Relaxed structures from a DFT study of CO adsorbed on β-Si3N4(0001) with 6.0 F and 6.0 NH per nm²

They can include metastable forms and reference structures, such as a clean host or a free molecule. Learned potentials proposed many of the starting structures, and made any amorphous part.

A slab (CF9H27N60OSi45), relaxed in r2SCAN+rVV10 with the first 60 atoms held:
143
Lattice="13.1581 0 0 -6.5791 11.3953 0 0 0 25" pbc="T T F"
H 10.907 0.976 5
H 6.859 1.361 5
H 1.971 1.461 5
H 4.328 4.775 5
H 0.28 5.159 5
H 8.55 5.26 5
H -2.251 8.573 5
H 6.859 8.957 5
H 1.971 9.058 5
H 4.546 1.866 5.36
H -0.657 2.727 5.36
H 9.268 3.005 5.359
H -2.033 5.664 5.36
H 5.922 6.525 5.36
H 2.689 6.803 5.359
H 4.546 9.463 5.36
H -0.657 10.323 5.36
H -3.89 10.602 5.359
N 8.772 0 6.197
Si 10.487 0.212 6.197
Si 7.731 1.379 6.197
Si 1.52 2.207 6.197
N -0.203 2.392 6.197
N 4.609 2.426 6.197
N 8.752 2.779 6.197
N 2.193 3.798 6.197
Si 3.908 4.011 6.197
Si 1.152 5.177 6.197
Si 8.099 6.006 6.197
N -1.97 6.225 6.197
N 6.376 6.191 6.197
N 2.173 6.577 6.197
N -4.386 7.597 6.197
Si -2.672 7.809 6.197
Si 7.731 8.975 6.197
Si 1.52 9.804 6.197
N -0.203 9.989 6.197
N 4.609 10.023 6.197
N -4.406 10.375 6.197
N 4.386 0 7.649
N 10.985 1.02 7.649
N 1.97 1.372 7.649
N 6.782 1.406 7.649
Si 5.059 1.591 7.649
Si -1.152 2.42 7.649
Si 9.251 3.586 7.649
N -2.193 3.799 7.649
N 4.406 4.818 7.649
N 0.203 5.205 7.649
N 8.549 5.171 7.649
Si -1.52 5.389 7.649
Si 5.427 6.218 7.649
Si 2.672 7.384 7.649
N 4.386 7.597 7.649
N -2.173 8.617 7.649
N 1.97 8.969 7.649
N 6.782 9.003 7.649
Si 5.059 9.188 7.649
Si -1.152 10.017 7.649
Si -3.908 11.183 7.649
N 8.772 0 9.104
Si 10.489 0.202 9.093
Si 7.739 1.385 9.092
Si 1.51 2.211 9.092
N -0.219 2.387 9.104
N 4.621 2.416 9.104
N 8.756 2.794 9.104
N 2.193 3.799 9.104
Si 3.909 4.001 9.093
Si 1.159 5.184 9.092
Si 8.088 6.009 9.093
N -1.958 6.214 9.104
N 6.36 6.185 9.104
N 2.176 6.593 9.104
N -4.386 7.597 9.104
Si -2.67 7.799 9.092
Si 7.738 8.982 9.093
Si 1.51 9.807 9.092
N -0.218 9.983 9.104
N 4.621 10.013 9.104
N -4.404 10.391 9.104
N 10.951 1.027 10.537
N 1.995 1.399 10.536
N 6.793 1.371 10.536
N 4.372 4.826 10.537
N 0.214 5.172 10.537
N 8.572 5.197 10.537
N -2.209 8.625 10.536
N 1.993 8.995 10.537
N 6.793 8.97 10.537
Si 5.077 1.588 10.569
Si -1.162 2.406 10.571
Si 9.243 3.602 10.571
Si -1.503 5.388 10.571
Si 5.417 6.205 10.57
Si 2.665 7.4 10.57
Si 5.076 9.185 10.57
Si -1.163 10.003 10.569
Si -3.914 11.2 10.569
N 4.386 0 10.67
N -2.193 3.799 10.673
N 4.386 7.597 10.67
N -0.141 2.353 11.945
N 4.612 2.497 11.944
N 8.687 2.744 11.945
N 6.437 6.156 11.946
N -1.968 6.299 11.945
N 2.112 6.541 11.946
N -0.143 9.951 11.944
N 4.609 10.093 11.946
N -4.469 10.342 11.944
Si 10.464 0.228 11.982
Si 7.726 1.35 11.981
Si 1.546 2.218 11.981
Si 3.887 4.026 11.981
Si 1.149 5.15 11.981
Si 8.123 6.018 11.982
Si -2.694 7.827 11.981
Si 7.728 8.95 11.981
Si 1.543 9.815 11.981
N 8.771 -0.001 12.133
N 2.194 3.798 12.133
N -4.387 7.598 12.133
H 4.64 1.975 12.811
H -0.607 2.591 12.812
H 9.126 3.028 12.812
H -1.941 5.776 12.812
H 5.971 6.424 12.804
H 2.576 6.812 12.804
H 4.613 9.557 12.805
H -0.61 10.187 12.811
H -4.031 10.628 12.811
F 10.924 1.07 13.255
F 6.767 1.327 13.255
F 2.045 1.399 13.255
F 4.348 4.859 13.259
F 0.19 5.127 13.255
F 8.623 5.198 13.255
F -2.234 8.669 13.255
F 6.775 8.933 13.259
F 2.034 8.998 13.259
O 4.384 7.596 14.428
C 4.334 7.589 15.555

A slab (CF9H27N60OSi45), relaxed in r2SCAN+rVV10 with the first 60 atoms held:
143
Lattice="13.1581 0 0 -6.5791 11.3953 0 0 0 25" pbc="T T F"
H 10.907 0.976 5
H 6.859 1.361 5
H 1.971 1.461 5
H 4.328 4.775 5
H 0.28 5.159 5
H 8.55 5.26 5
H -2.251 8.573 5
H 6.859 8.957 5
H 1.971 9.058 5
H 4.546 1.866 5.36
H -0.657 2.727 5.36
H 9.268 3.005 5.359
H -2.033 5.664 5.36
H 5.922 6.525 5.36
H 2.689 6.803 5.359
H 4.546 9.463 5.36
H -0.657 10.323 5.36
H -3.89 10.602 5.359
N 8.772 0 6.197
Si 10.487 0.212 6.197
Si 7.731 1.379 6.197
Si 1.52 2.207 6.197
N -0.203 2.392 6.197
N 4.609 2.426 6.197
N 8.752 2.779 6.197
N 2.193 3.798 6.197
Si 3.908 4.011 6.197
Si 1.152 5.177 6.197
Si 8.099 6.006 6.197
N -1.97 6.225 6.197
N 6.376 6.191 6.197
N 2.173 6.577 6.197
N -4.386 7.597 6.197
Si -2.672 7.809 6.197
Si 7.731 8.975 6.197
Si 1.52 9.804 6.197
N -0.203 9.989 6.197
N 4.609 10.023 6.197
N -4.406 10.375 6.197
N 4.386 0 7.649
N 10.985 1.02 7.649
N 1.97 1.372 7.649
N 6.782 1.406 7.649
Si 5.059 1.591 7.649
Si -1.152 2.42 7.649
Si 9.251 3.586 7.649
N -2.193 3.799 7.649
N 4.406 4.818 7.649
N 0.203 5.205 7.649
N 8.549 5.171 7.649
Si -1.52 5.389 7.649
Si 5.427 6.218 7.649
Si 2.672 7.384 7.649
N 4.386 7.597 7.649
N -2.173 8.617 7.649
N 1.97 8.969 7.649
N 6.782 9.003 7.649
Si 5.059 9.188 7.649
Si -1.152 10.017 7.649
Si -3.908 11.183 7.649
N 8.772 0 9.104
Si 10.488 0.202 9.092
Si 7.739 1.385 9.092
Si 1.51 2.211 9.092
N -0.218 2.387 9.104
N 4.621 2.416 9.104
N 8.755 2.794 9.104
N 2.193 3.799 9.103
Si 3.909 4.001 9.093
Si 1.16 5.184 9.091
Si 8.089 6.01 9.092
N -1.958 6.215 9.104
N 6.36 6.185 9.105
N 2.176 6.593 9.105
N -4.386 7.597 9.104
Si -2.67 7.799 9.092
Si 7.738 8.982 9.092
Si 1.51 9.808 9.092
N -0.218 9.984 9.104
N 4.621 10.013 9.104
N -4.403 10.391 9.104
N 10.95 1.03 10.535
N 1.996 1.398 10.535
N 6.792 1.372 10.536
N 4.37 4.827 10.536
N 0.213 5.17 10.534
N 8.575 5.198 10.536
N -2.208 8.625 10.536
N 1.995 8.995 10.535
N 6.792 8.967 10.536
Si 5.076 1.589 10.571
Si -1.161 2.407 10.57
Si 9.244 3.603 10.57
Si -1.503 5.388 10.571
Si 5.417 6.204 10.572
Si 2.663 7.399 10.573
Si 5.075 9.185 10.571
Si -1.162 10.002 10.571
Si -3.914 11.198 10.571
N 4.386 -0.001 10.674
N -2.193 3.799 10.674
N 4.385 7.596 10.676
N -0.14 2.351 11.944
N 4.613 2.5 11.945
N 8.685 2.747 11.945
N 6.439 6.15 11.946
N -1.966 6.3 11.945
N 2.103 6.542 11.949
N -0.14 9.948 11.946
N 4.612 10.099 11.945
N -4.472 10.341 11.945
Si 10.465 0.232 11.98
Si 7.726 1.353 11.98
Si 1.547 2.216 11.981
Si 3.886 4.028 11.982
Si 1.147 5.145 11.978
Si 8.126 6.016 11.981
Si -2.694 7.828 11.982
Si 7.725 8.947 11.981
Si 1.548 9.819 11.977
N 8.772 0.003 12.13
N 2.194 3.797 12.133
N -4.386 7.597 12.133
H 4.64 1.977 12.812
H -0.605 2.591 12.811
H 9.123 3.032 12.812
H -1.95 5.773 12.81
H 5.972 6.385 12.813
H 2.557 6.806 12.816
H 4.637 9.575 12.812
H -0.606 10.186 12.813
H -4.033 10.625 12.812
F 0.174 5.106 13.243
F 10.923 1.074 13.254
F 6.768 1.328 13.255
F 2.047 1.398 13.254
F 4.346 4.871 13.253
F 8.627 5.198 13.254
F -2.235 8.672 13.254
F 6.766 8.924 13.254
F 2.054 9.005 13.252
C 1.123 7.064 15.228
O 0.116 7.536 15.403

A slab (CF9H27N60OSi45), relaxed in r2SCAN+rVV10 with the first 60 atoms held:
143
Lattice="13.1581 0 0 -6.5791 11.3953 0 0 0 25" pbc="T T F"
H 10.907 0.976 5
H 6.859 1.361 5
H 1.971 1.461 5
H 4.328 4.775 5
H 0.28 5.159 5
H 8.55 5.26 5
H -2.251 8.573 5
H 6.859 8.957 5
H 1.971 9.058 5
H 4.546 1.866 5.36
H -0.657 2.727 5.36
H 9.268 3.005 5.359
H -2.033 5.664 5.36
H 5.922 6.525 5.36
H 2.689 6.803 5.359
H 4.546 9.463 5.36
H -0.657 10.323 5.36
H -3.89 10.602 5.359
N 8.772 0 6.197
Si 10.487 0.212 6.197
Si 7.731 1.379 6.197
Si 1.52 2.207 6.197
N -0.203 2.392 6.197
N 4.609 2.426 6.197
N 8.752 2.779 6.197
N 2.193 3.798 6.197
Si 3.908 4.011 6.197
Si 1.152 5.177 6.197
Si 8.099 6.006 6.197
N -1.97 6.225 6.197
N 6.376 6.191 6.197
N 2.173 6.577 6.197
N -4.386 7.597 6.197
Si -2.672 7.809 6.197
Si 7.731 8.975 6.197
Si 1.52 9.804 6.197
N -0.203 9.989 6.197
N 4.609 10.023 6.197
N -4.406 10.375 6.197
N 4.386 0 7.649
N 10.985 1.02 7.649
N 1.97 1.372 7.649
N 6.782 1.406 7.649
Si 5.059 1.591 7.649
Si -1.152 2.42 7.649
Si 9.251 3.586 7.649
N -2.193 3.799 7.649
N 4.406 4.818 7.649
N 0.203 5.205 7.649
N 8.549 5.171 7.649
Si -1.52 5.389 7.649
Si 5.427 6.218 7.649
Si 2.672 7.384 7.649
N 4.386 7.597 7.649
N -2.173 8.617 7.649
N 1.97 8.969 7.649
N 6.782 9.003 7.649
Si 5.059 9.188 7.649
Si -1.152 10.017 7.649
Si -3.908 11.183 7.649
N 8.771 0 9.104
Si 10.488 0.202 9.092
Si 7.738 1.386 9.093
Si 1.51 2.211 9.093
N -0.219 2.387 9.104
N 4.622 2.416 9.103
N 8.755 2.794 9.104
N 2.193 3.798 9.104
Si 3.91 4 9.093
Si 1.16 5.184 9.092
Si 8.089 6.01 9.092
N -1.958 6.215 9.104
N 6.36 6.186 9.105
N 2.177 6.592 9.105
N -4.386 7.598 9.104
Si -2.669 7.799 9.093
Si 7.739 8.983 9.093
Si 1.509 9.807 9.093
N -0.219 9.983 9.103
N 4.621 10.012 9.105
N -4.404 10.392 9.103
N 10.949 1.028 10.536
N 1.991 1.397 10.538
N 6.793 1.375 10.537
N 4.374 4.823 10.539
N 0.214 5.17 10.536
N 8.574 5.198 10.536
N -2.206 8.623 10.538
N 1.99 8.995 10.539
N 6.794 8.973 10.539
Si 5.076 1.588 10.569
Si -1.164 2.406 10.569
Si 9.244 3.603 10.569
Si -1.502 5.386 10.569
Si 5.417 6.204 10.572
Si 2.664 7.401 10.572
Si 5.077 9.186 10.572
Si -1.163 10.004 10.569
Si -3.913 11.199 10.569
N 4.386 0 10.667
N -2.193 3.799 10.669
N 4.386 7.597 10.674
N -0.145 2.355 11.944
N 4.605 2.492 11.946
N 8.691 2.746 11.944
N 6.439 6.152 11.946
N -1.967 6.294 11.944
N 2.108 6.541 11.946
N -0.144 9.959 11.946
N 4.61 10.097 11.946
N -4.461 10.339 11.946
Si 10.463 0.23 11.981
Si 7.728 1.355 11.981
Si 1.541 2.217 11.982
Si 3.885 4.023 11.983
Si 1.148 5.148 11.981
Si 8.126 6.017 11.981
Si -2.691 7.823 11.982
Si 7.731 8.95 11.983
Si 1.542 9.817 11.982
N 8.771 0.002 12.134
N 2.192 3.797 12.134
N -4.384 7.597 12.134
H 4.581 1.939 12.796
H -0.612 2.591 12.811
H 9.128 3.033 12.811
H -1.938 5.772 12.811
H 5.973 6.391 12.812
H 2.548 6.825 12.812
H 4.636 9.574 12.812
H -0.612 10.253 12.796
H -3.973 10.598 12.796
F 10.924 1.072 13.255
F 6.779 1.34 13.262
F 2.028 1.403 13.262
F 4.345 4.867 13.256
F 0.189 5.126 13.255
F 8.625 5.198 13.255
F -2.229 8.652 13.263
F 6.771 8.927 13.256
F 2.042 8.998 13.256
C -2.183 11.387 14.668
O -2.15 11.382 15.792

A slab (CF9H27N60OSi45), relaxed in r2SCAN+rVV10 with the first 60 atoms held:
143
Lattice="13.1581 0 0 -6.5791 11.3953 0 0 0 25" pbc="T T F"
H 10.907 0.976 5
H 6.859 1.361 5
H 1.971 1.461 5
H 4.328 4.775 5
H 0.28 5.159 5
H 8.55 5.26 5
H -2.251 8.573 5
H 6.859 8.957 5
H 1.971 9.058 5
H 4.546 1.866 5.36
H -0.657 2.727 5.36
H 9.268 3.005 5.359
H -2.033 5.664 5.36
H 5.922 6.525 5.36
H 2.689 6.803 5.359
H 4.546 9.463 5.36
H -0.657 10.323 5.36
H -3.89 10.602 5.359
N 8.772 0 6.197
Si 10.487 0.212 6.197
Si 7.731 1.379 6.197
Si 1.52 2.207 6.197
N -0.203 2.392 6.197
N 4.609 2.426 6.197
N 8.752 2.779 6.197
N 2.193 3.798 6.197
Si 3.908 4.011 6.197
Si 1.152 5.177 6.197
Si 8.099 6.006 6.197
N -1.97 6.225 6.197
N 6.376 6.191 6.197
N 2.173 6.577 6.197
N -4.386 7.597 6.197
Si -2.672 7.809 6.197
Si 7.731 8.975 6.197
Si 1.52 9.804 6.197
N -0.203 9.989 6.197
N 4.609 10.023 6.197
N -4.406 10.375 6.197
N 4.386 0 7.649
N 10.985 1.02 7.649
N 1.97 1.372 7.649
N 6.782 1.406 7.649
Si 5.059 1.591 7.649
Si -1.152 2.42 7.649
Si 9.251 3.586 7.649
N -2.193 3.799 7.649
N 4.406 4.818 7.649
N 0.203 5.205 7.649
N 8.549 5.171 7.649
Si -1.52 5.389 7.649
Si 5.427 6.218 7.649
Si 2.672 7.384 7.649
N 4.386 7.597 7.649
N -2.173 8.617 7.649
N 1.97 8.969 7.649
N 6.782 9.003 7.649
Si 5.059 9.188 7.649
Si -1.152 10.017 7.649
Si -3.908 11.183 7.649
N 8.772 0 9.104
Si 10.488 0.202 9.092
Si 7.738 1.385 9.092
Si 1.51 2.211 9.093
N -0.218 2.387 9.104
N 4.621 2.416 9.104
N 8.755 2.794 9.104
N 2.193 3.798 9.104
Si 3.91 4 9.093
Si 1.16 5.184 9.092
Si 8.089 6.01 9.092
N -1.958 6.215 9.104
N 6.36 6.185 9.104
N 2.177 6.592 9.104
N -4.386 7.598 9.104
Si -2.669 7.799 9.092
Si 7.739 8.983 9.093
Si 1.509 9.807 9.093
N -0.219 9.983 9.104
N 4.621 10.013 9.104
N -4.404 10.391 9.104
N 10.949 1.028 10.536
N 1.993 1.398 10.537
N 6.793 1.373 10.537
N 4.372 4.825 10.537
N 0.214 5.17 10.536
N 8.574 5.198 10.536
N -2.207 8.624 10.537
N 1.993 8.995 10.537
N 6.793 8.97 10.537
Si 5.076 1.589 10.57
Si -1.163 2.406 10.569
Si 9.244 3.603 10.569
Si -1.502 5.387 10.569
Si 5.417 6.204 10.571
Si 2.664 7.401 10.571
Si 5.077 9.186 10.571
Si -1.163 10.004 10.57
Si -3.914 11.199 10.57
N 4.386 0 10.67
N -2.193 3.799 10.67
N 4.386 7.597 10.673
N -0.143 2.354 11.944
N 4.609 2.497 11.946
N 8.689 2.745 11.944
N 6.439 6.151 11.946
N -1.968 6.296 11.944
N 2.108 6.542 11.946
N -0.143 9.954 11.946
N 4.612 10.097 11.946
N -4.467 10.34 11.946
Si 10.464 0.231 11.981
Si 7.728 1.353 11.981
Si 1.543 2.218 11.981
Si 3.885 4.026 11.982
Si 1.147 5.149 11.981
Si 8.126 6.016 11.981
Si -2.693 7.825 11.981
Si 7.729 8.948 11.982
Si 1.544 9.816 11.982
N 8.771 0.001 12.133
N 2.192 3.798 12.133
N -4.385 7.597 12.133
H 4.612 1.96 12.805
H -0.61 2.59 12.811
H 9.127 3.031 12.811
H -1.939 5.774 12.811
H 5.972 6.39 12.812
H 2.547 6.826 12.812
H 4.638 9.575 12.812
H -0.609 10.22 12.805
H -4.002 10.61 12.804
F 10.924 1.072 13.255
F 6.775 1.336 13.259
F 2.034 1.402 13.259
F 4.344 4.869 13.255
F 0.188 5.126 13.255
F 8.625 5.197 13.255
F -2.232 8.659 13.259
F 6.769 8.925 13.255
F 2.044 8.997 13.255
O 4.377 0.007 14.427
C 4.352 0.022 15.554
